Relaxed structures: amorphous Sn60Al35In5 oxide

A learned potential made each cell by melting and quenching, and DFT then relaxed it at 0 K.

A cell of the glass, with its volume free (Al12In2O63Sn21), relaxed in r2SCAN+rVV10:
98
Lattice="10.4394 0 0 0 10.4394 0 0 0 10.4394" pbc="T T T"
Al 9.703 3.809 0.026
O 6.503 4.063 0.011
Al 4.743 4.471 0.208
O 4.894 7.686 0.261
O 10.427 7.503 0.371
O 7.805 8.339 0.417
O 3.163 5.42 0.451
Al 1.857 1.55 0.86
O 0.735 0.153 0.969
O 0.433 4.886 1.003
Al 3.909 9.122 1.043
O 4.151 3.096 1.091
O 2.419 7.848 1.094
O 5.663 9.903 1.147
Sn 5.026 1.388 1.213
O 7.936 6.104 1.181
O 8.681 3.398 1.486
Sn 6.383 7.383 1.541
O 8.164 0.293 1.636
Al 7.262 4.538 1.553
O 3.29 0.4 1.665
O 5.403 5.559 1.652
Sn 0.709 8.838 1.718
O 1.837 2.652 2.324
Sn 3.443 6.17 2.305
O 6.142 2.177 2.678
O 4.393 7.943 2.7
O 9.518 8.3 2.849
Sn 8.153 1.958 2.941
Sn 0.464 4.198 2.855
Al 8.194 9.429 2.913
O 7.026 4.395 3.293
O 1.686 5.891 3.327
O 6.836 8.313 3.295
O 1.469 8.698 3.567
O 9.938 2.578 3.695
O 3.86 4.673 3.656
Al 2.617 2.383 3.877
Al 5.421 3.698 3.897
O 9.533 5.308 3.863
O 8.533 0.23 4.102
In 0.014 7.123 4.399
O 4.286 2.297 4.519
Sn 5.043 8.399 4.572
O 1.649 3.689 4.708
O 1.643 1.131 4.79
Al 1.872 9.836 4.795
O 3.653 9.896 4.821
O 7.559 2.485 4.918
Al 2.645 5.233 5.023
Sn 7.935 4.602 5.2
O 3.459 6.991 5.164
O 5.868 4.777 5.32
O 6.115 10.104 5.299
Sn 0.239 2.451 5.615
Sn 7.818 0.658 5.949
Sn 4.706 0.908 5.947
O 1.182 6.125 5.988
O 8.626 6.428 6.099
O 5.839 7.424 6.092
O 0.99 8.899 6.085
O 9.504 3.924 6.293
O 3.427 4.465 6.53
O 8.615 9.229 6.507
O 9.61 1.143 6.725
Sn 2.443 7.577 6.842
O 6.374 1.521 7.162
Sn 5.205 5.368 7.165
Sn 7.462 7.734 7.224
O 3.505 1.481 7.355
O 7.011 4.383 7.44
O 3.596 9.254 7.358
O 1.054 2.644 7.472
In 10.157 5.456 7.531
Sn 10.212 9.067 7.874
O 3.74 6.651 8.079
Sn 2.79 3.324 8.213
O 1.151 7.553 8.427
O 1.14 10.437 8.383
O 6.249 6.667 8.476
O 8.983 7.592 8.546
O 6.512 9.305 8.463
Al 2.915 0.234 8.567
Sn 6.79 2.954 8.749
O 1.507 4.871 8.721
Sn 10.281 1.54 8.754
O 4.613 4.005 8.838
Sn 4.827 8.239 8.777
O 9.085 10.361 9.126
O 8.754 2.787 9.157
O 9.383 5.323 9.494
O 2.743 1.73 9.655
O 3.668 9.634 9.772
O 6.269 1.408 9.961
Sn 1.466 6.257 10.176
Sn 7.357 10.157 10.201
Al 8.835 6.897 10.265
O 0.473 2.486 10.393

A cell of the glass, with its volume free (Al12In2O63Sn21), relaxed in r2SCAN+rVV10:
98
Lattice="10.5584 0 0 0 10.5584 0 0 0 10.5584" pbc="T T T"
O 1.258 0.334 0.119
O 0.069 8.174 0.245
Sn 7.243 6.718 0.256
O 4.839 2.335 0.39
O 3.633 8.193 0.398
O 1.937 3.043 0.573
Al 2.669 9.74 0.647
O 1.496 5.723 0.88
In 5.37 4.303 0.989
Al 10.301 6.518 1.05
O 9.761 4.631 1.202
Sn 10.324 9.91 1.245
O 5.639 6.337 1.42
O 3.795 0.191 1.611
Sn 0.178 2.889 1.619
O 7.132 10.54 1.678
Sn 3.39 2.197 1.816
O 8.544 6.911 1.793
Al 4.352 7.428 1.761
O 1.591 9.452 2.111
O 9.839 1.186 2.195
O 6.918 3.845 2.276
O 3.606 4.171 2.459
O 5.284 8.561 2.719
Sn 5.531 10.548 2.719
O 0.266 6.985 2.802
O 3.033 7.061 2.786
O 1.766 1.963 2.927
Sn 1.966 5.377 2.873
O 9.437 9.264 3.001
O 4.949 1.831 3.196
O 0.422 4.139 3.373
Al 9.019 7.453 3.42
Sn 1.59 8.29 3.722
Sn 6.549 2.908 3.883
Sn 9.326 0.543 4.032
O 7.348 1.045 4.267
O 7.457 7.832 4.408
Al 5.701 8.055 4.351
O 0.719 0.054 4.708
Al 9.735 4.294 4.749
O 1.896 6.057 4.822
O 9.261 6.161 4.754
Sn 1.501 1.897 4.892
O 10.081 2.361 4.882
O 3.178 8.705 4.859
O 5.552 9.815 4.894
O 8.001 3.832 5.018
O 5.09 6.691 5.18
O 0.401 8.179 5.346
O 3.414 1.409 5.437
O 5.624 3.118 5.655
O 9.003 10.025 5.693
Al 0.365 6.52 6.184
Sn 3.367 6.706 6.185
Sn 7.802 6.938 6.248
Sn 3.785 10.089 6.171
Sn 7.069 10.393 6.232
O 1.974 3.313 6.316
O 10.444 4.739 6.316
Al 0.197 9.706 6.258
Sn 3.932 3.032 6.773
Sn 7.279 3.478 6.894
O 1.896 10.24 6.905
O 7.901 1.484 7.046
O 7.078 8.617 7.145
O 4.077 5.036 7.213
O 9.526 7.187 7.244
O 5.312 0.463 7.253
O 6.91 5.434 7.272
O 1.746 6.806 7.289
O 4.159 8.381 7.26
Al 0.599 3.694 7.514
O 0.384 1.934 7.951
O 10.251 10.035 8.024
O 8.908 3.487 8.109
O 5.635 3.266 8.223
O 3.337 1.9 8.411
Al 5.264 5.151 8.625
Sn 1.68 0.573 8.687
Sn 9.118 1.338 8.774
O 0.861 4.47 9.044
In 9.478 8.295 9.025
Sn 5.234 1.413 9.191
O 5.619 6.826 9.229
Sn 4.595 8.517 9.179
O 3.093 9.928 9.4
O 7.226 1.269 9.578
Sn 9.079 4.333 9.898
O 3.94 4.802 9.915
O 9.188 6.313 9.935
O 5.571 10.075 9.928
O 6.994 4.78 10.099
O 7.587 8.5 10.074
Al 2.18 4.619 10.206
O 9.103 10.405 10.267
O 9.677 2.476 10.398
Al 7.295 10.233 10.535

A cell of the glass, with its volume free (Al13InO65Sn22), relaxed in r2SCAN+rVV10:
101
Lattice="10.6514 0 0 0 10.6514 0 0 0 10.6514" pbc="T T T"
Sn 0.431 7.848 0.058
O 9.376 0.689 0.189
Al 9.084 5.445 0.185
O 0.326 5.852 0.361
O 5.41 0.215 0.464
O 7.369 5.059 0.573
O 7.471 9.23 0.788
Sn 5.254 2.063 0.9
O 0.623 2.999 0.911
O 5.031 4.062 0.939
Sn 3.771 7.454 0.955
O 2.029 8.486 1.168
Al 2.26 2.349 1.315
Al 8.903 10.077 1.33
O 8.635 2.905 1.403
Al 6.023 9.781 1.631
O 10.086 8.766 1.657
O 1.301 0.77 1.868
O 2.55 4.109 1.897
Sn 0.709 4.749 2.008
O 9.22 5.313 2.115
O 4.65 8.819 2.062
O 3.79 2.092 2.333
Al 7.582 4.08 2.265
In 10.152 1.873 2.375
O 6.429 2.528 2.51
O 3.896 6.42 2.617
O 8.766 0.335 2.84
Sn 4.321 4.539 2.762
Sn 1.534 9.828 3.025
O 0.787 6.5 3.055
Sn 9.461 7.173 3.054
O 6.304 5.087 3.213
O 7.597 7.645 3.232
O 6.176 10.298 3.331
O 0.37 3.406 3.573
O 3.273 0.071 3.757
Sn 7.2 1.337 3.969
Al 3.788 1.798 4.057
O 8.369 3.084 4.101
Al 6.485 6.625 4.112
O 2.489 8.395 4.079
Sn 4.499 9.173 4.099
O 10.483 8.553 4.261
O 3.686 3.639 4.418
O 0.484 0.289 4.512
O 9.479 5.984 4.771
O 5.36 1.614 4.906
O 5.189 7.541 4.863
Sn 1.291 7.068 5.011
Sn 9.893 3.989 5.106
Al 9.681 9.888 5.212
O 1.289 5.114 5.421
O 8.276 0.409 5.457
O 2.827 1.728 5.686
O 7.046 6.079 5.714
O 8.446 8.629 6.048
Al 1.154 0.852 6.096
Sn 2.51 3.723 6.106
O 4.686 9.952 6.067
O 0.468 2.57 6.328
Al 4.732 1.042 6.44
Sn 8.796 6.647 6.604
O 6.517 3.692 6.748
O 0.068 7.338 6.738
O 2.565 7.838 6.685
O 10.464 10.304 6.846
O 3.829 4.953 6.927
O 9.476 4.592 6.989
Sn 7.567 10.087 7.14
Sn 5.872 5.532 7.237
O 2.221 10.521 7.232
O 6.32 0.945 7.353
Sn 4.269 8.749 7.584
Sn 1.066 8.822 7.711
O 4.147 1.91 7.928
O 1.701 4.175 8.12
O 4.613 6.905 8.136
O 7.527 6.569 8.213
O 6.206 8.988 8.187
Sn 6.103 2.69 8.344
Sn 10.495 3.271 8.273
O 9.039 1.812 8.595
Sn 2.861 5.82 8.56
O 8.574 9.711 8.808
O 0.839 1.461 8.937
Sn 2.766 0.806 9.037
O 5.53 4.559 9.022
O 1.549 7.289 9.048
Al 9.953 0.297 9.148
O 3.492 9.575 9.234
O 0.422 9.532 9.502
Sn 7.349 8.11 9.682
O 9.365 4.012 9.772
O 6.809 2.302 10.123
O 9.075 7.193 10.263
Al 8.614 2.393 10.374
O 3.519 5.861 10.428
O 3.287 1.977 10.536
Al 5.748 5.34 10.587
O 5.754 7.167 10.65

A cell of the glass, with its volume free (Al12In2O63Sn21), relaxed in r2SCAN+rVV10:
98
Lattice="10.5369 0 0 0 10.5369 0 0 0 10.5369" pbc="T T T"
O 0.289 9.765 0.11
O 1.953 5.707 0.264
O 8.708 8.321 0.31
In 4.363 1.421 0.48
O 5.863 8.839 0.546
O 7.028 6.208 0.571
Sn 10.037 4.445 0.816
Al 1.573 1.894 0.86
O 8.266 3.537 0.888
O 5.455 3.47 0.984
O 7.726 0.447 1.123
O 3.006 2.934 1.093
O 4.201 5.837 1.196
Al 9.769 7.264 1.435
Al 8.783 1.836 1.56
O 1.011 7.642 1.601
O 2.204 0.424 1.668
Al 2.545 6.735 1.695
Sn 5.637 7.2 1.731
O 0.442 2.97 1.792
Al 6.571 10.046 2.065
O 4.997 0.347 2.178
O 3.719 8.072 2.172
Sn 0.619 9.592 2.175
O 9.647 5.643 2.39
O 10.111 0.752 2.471
Sn 4.497 4.392 2.629
O 9.476 8.515 2.719
O 6.646 8.45 2.865
O 2.61 5.488 3.086
Sn 3.446 9.933 3.066
O 8.628 2.581 3.306
O 5.568 5.913 3.434
O 7.455 10.513 3.715
Sn 0.287 2.185 3.754
O 4.81 2.908 3.793
O 1.698 9.367 3.797
O 2.172 1.782 4.105
Al 9.247 5.405 4.19
Sn 8.207 8.614 4.244
O 7.915 6.545 4.333
O 0.387 4.027 4.685
O 10.507 6.525 4.783
Sn 7.818 1.518 4.867
Al 3.524 2.521 4.864
Sn 1.805 5.639 4.888
O 4.248 9.934 4.853
Al 6.21 6.604 5.055
O 9.856 1.487 5.412
O 9.889 9.14 5.549
O 2.992 4.151 5.627
O 8.719 4.333 5.586
O 6.816 8.275 5.656
O 4.54 7.096 5.805
O 2.014 7.327 6.004
O 6.608 2.428 6.152
Sn 3.452 8.846 6.297
O 7.957 0.091 6.445
O 6.17 5.367 6.449
Al 9.734 0.093 6.527
O 3.951 1.924 6.48
Al 10.246 3.782 6.466
Sn 0.018 7.529 6.603
O 2.045 10.026 7.11
Sn 7.515 4.045 7.183
O 0.235 5.444 7.186
Al 7.164 9.124 7.176
O 0.95 2.705 7.264
O 5.399 10.026 7.346
Sn 2.775 3.242 7.487
O 8.756 7.757 7.546
O 9.183 2.976 7.691
Sn 4.793 6.338 7.683
Sn 5.513 1.536 7.782
O 10.207 0.279 8.217
O 2.812 5.166 8.225
O 3.754 7.997 8.25
O 6.267 7.672 8.358
O 0.847 7.853 8.502
O 6.613 3.005 8.67
O 7.957 5.225 8.816
Al 10.442 2.233 8.85
O 7.544 9.626 8.872
O 3.948 2.653 8.964
Sn 1.554 10.008 9.046
Sn 0.964 5.899 9.055
O 5.21 5.254 9.273
Sn 5.118 9.282 9.296
Sn 8.002 7.176 9.371
O 5.687 0.723 9.632
O 0.401 3.909 9.634
O 1.454 1.518 9.662
O 3.361 10.076 9.936
Sn 8.909 10.266 10.085
In 3.559 4.42 10.217
O 9.47 1.655 10.336
Sn 6.782 4.321 10.272
O 9.864 6.225 10.382

A cell of the glass, with its volume free (Al12In2O63Sn21), relaxed in r2SCAN+rVV10:
98
Lattice="10.4656 0 0 0 10.4656 0 0 0 10.4656" pbc="T T T"
O 7.619 3.592 0.045
O 0.863 0.732 0.23
O 3.637 0.55 0.428
O 7.402 0.872 0.378
O 6.325 6.443 0.486
Sn 3.935 2.642 0.659
Sn 5.703 10.299 0.656
O 4.459 4.514 0.778
O 10.331 3.46 0.989
Sn 7.985 7.574 1.093
O 9.856 8.847 1.21
O 1.899 8.72 1.425
Al 3.709 8.363 1.626
O 5.427 1.758 1.743
Sn 2.053 0.477 1.885
Sn 7.317 2.408 1.864
O 5.407 8.873 1.988
O 2.366 2.523 2.085
Sn 5.549 5.512 2.098
O 9.303 6.294 2.138
O 1.597 5.819 2.314
Sn 0.5 7.504 2.329
O 7.232 4.346 2.429
O 3.929 6.808 2.405
O 8.785 1.33 2.53
Sn 0.928 3.939 2.553
O 7.856 8.994 2.603
Al 9.301 10.02 2.843
O 3.4 9.952 2.93
O 0.492 0.423 3.031
O 6.823 6.795 3.037
Al 3.072 5.718 3.538
Al 6.399 8.556 3.616
O 9.781 3.929 3.744
O 4.552 4.714 3.666
O 10.297 8.604 3.802
Sn 8.263 5.393 3.881
O 6.768 2.405 4.148
In 9.945 1.841 4.249
O 6.164 10.309 4.216
O 1.985 4.317 4.302
Sn 4.219 0.126 4.624
O 3.963 2.12 4.679
O 2.436 6.846 4.749
O 8.821 10.418 4.69
O 9.748 6.388 4.99
O 4.759 8.302 4.955
Sn 5.503 3.664 5.164
O 7.309 8.023 5.224
O 6.966 5.04 5.321
O 1.225 1.847 5.384
Sn 9.203 8.546 5.516
Sn 7.215 1.031 5.606
Al 2.619 2.982 5.55
O 2.617 9.784 5.611
Sn 1.02 5.848 5.812
O 8.848 2.305 5.92
Al 3.114 8.073 5.888
O 3.734 4.278 6.22
O 5.107 0.045 6.531
Sn 5.96 8.564 6.687
O 0.09 9.523 6.662
O 6.117 2.49 6.78
O 0.963 4.187 6.831
Sn 1.477 0.5 6.887
O 1.588 7.431 7.019
O 7.586 9.902 7.052
O 2.971 1.976 7.213
O 9.295 7.346 7.368
O 4.123 7.957 7.429
Sn 9.671 3.127 7.484
O 8.168 4.584 7.856
Al 0.144 8.326 8.002
O 6.615 7.194 8.095
Sn 4.231 0.772 8.222
O 0.43 1.641 8.21
In 3.284 4.196 8.272
Al 8.185 6.321 8.266
O 8.159 1.868 8.433
O 2.628 9.972 8.353
O 5.383 4.783 8.512
Sn 6.702 3.284 8.646
Al 2.829 8.023 8.81
O 3.149 6.167 9.004
O 9.7 9.581 9.076
O 5.706 10.23 9.066
Sn 7.897 10.412 9.054
O 10.271 3.839 9.216
O 4.961 2.344 9.31
Sn 5.104 6.573 9.386
O 1.16 8.149 9.443
O 2.403 3.078 9.832
Al 0.747 2.414 9.893
O 8.805 6.216 9.972
O 4.031 8.194 10.248
O 7.248 8.851 10.252
Al 9.165 4.492 10.434
Al 0.432 9.484 10.374

A cell of the glass, with its volume free (Al13InO63Sn21), relaxed in r2SCAN+rVV10:
98
Lattice="10.5569 0 0 0 10.5569 0 0 0 10.5569" pbc="T T T"
O 4.322 0.969 0.056
O 1.035 4.496 0.106
O 9.143 6.172 0.053
O 2.627 7.037 0.194
Al 1.381 8.671 0.402
O 1.197 10.502 0.371
O 9.941 1.782 0.454
O 6.02 3.68 0.547
O 2.247 2.223 0.578
Sn 9.857 3.799 0.801
Al 2.493 5.391 0.761
Sn 4.144 2.857 0.882
O 5.864 7.137 0.858
O 7.913 9.362 1.053
Sn 8.588 0.575 1.301
Al 0.956 1.289 1.568
Al 9.394 6.798 1.634
O 0.195 7.906 1.583
O 4.993 9.354 1.554
Sn 6.063 5.406 1.742
O 4.003 4.841 1.85
Al 6.629 8.511 1.883
O 2.484 8.777 1.955
O 9.782 5.153 2.284
O 0.363 2.826 2.444
O 10.292 0.189 2.517
O 7.894 7.236 2.471
Al 3.608 9.956 2.514
O 2.475 0.799 2.639
O 1.832 5.79 2.593
O 7.851 1.524 2.834
O 4.758 2.235 2.843
O 7.131 4.433 3.118
Sn 1.349 7.748 3.264
O 5.437 6.342 3.535
Sn 0.608 4.367 3.628
O 6.799 9.048 3.667
Sn 6.611 2.611 3.783
Sn 3.613 5.443 3.877
O 2.493 3.733 3.992
O 10.026 7.257 3.965
Al 8.346 8.122 4.042
Sn 3.152 1.832 4.211
O 3.971 10.096 4.277
O 3.06 7.334 4.394
Sn 10.535 0.154 4.455
O 1.379 9.211 4.652
O 4.895 4.167 4.937
O 9.62 4.319 4.876
O 9.038 9.501 5.045
O 1.32 1.45 5.103
Sn 6.529 5.426 5.077
Sn 5.823 9.91 5.13
O 6.013 1.31 5.194
O 7.876 6.889 5.27
O 1.187 5.648 5.381
O 9.238 1.479 5.46
Al 3.029 8.821 5.647
O 7.249 3.554 5.652
Sn 9.785 6.254 5.729
O 3.47 1.992 6.163
O 4.789 8.699 6.292
Sn 9.308 3.237 6.586
In 5.315 2.678 6.729
O 5.669 6.192 6.717
O 6.993 9.75 6.826
O 2.442 10.168 6.834
Sn 8.707 0.136 6.888
Al 1.846 1.365 6.894
Al 1.965 5.966 6.946
O 2.462 7.634 6.972
O 10.296 7.646 7.063
O 0.679 2.913 7.277
O 9.022 5.167 7.296
O 3.207 4.779 7.404
O 0.019 10.546 7.473
Sn 6.14 7.977 7.747
O 8.329 1.971 7.843
Sn 1.232 8.948 7.903
Al 4.747 5.356 8.081
O 5.899 4.054 8.231
O 0.909 5.565 8.307
O 5.769 1.494 8.384
O 7.918 7.661 8.445
O 2.367 1.727 8.61
Sn 1.824 3.752 8.84
Sn 9.612 6.654 8.793
O 4.808 6.875 8.922
Sn 7.083 2.837 9.35
O 5.62 9.258 9.316
O 0.351 8.212 9.51
O 2.816 9.374 9.611
Al 5.735 0.376 9.723
O 8.628 3.89 9.832
O 3.463 4.336 10.008
Al 2.582 0.678 10.051
Sn 4.291 8.132 10.418
O 7.15 1.142 10.488
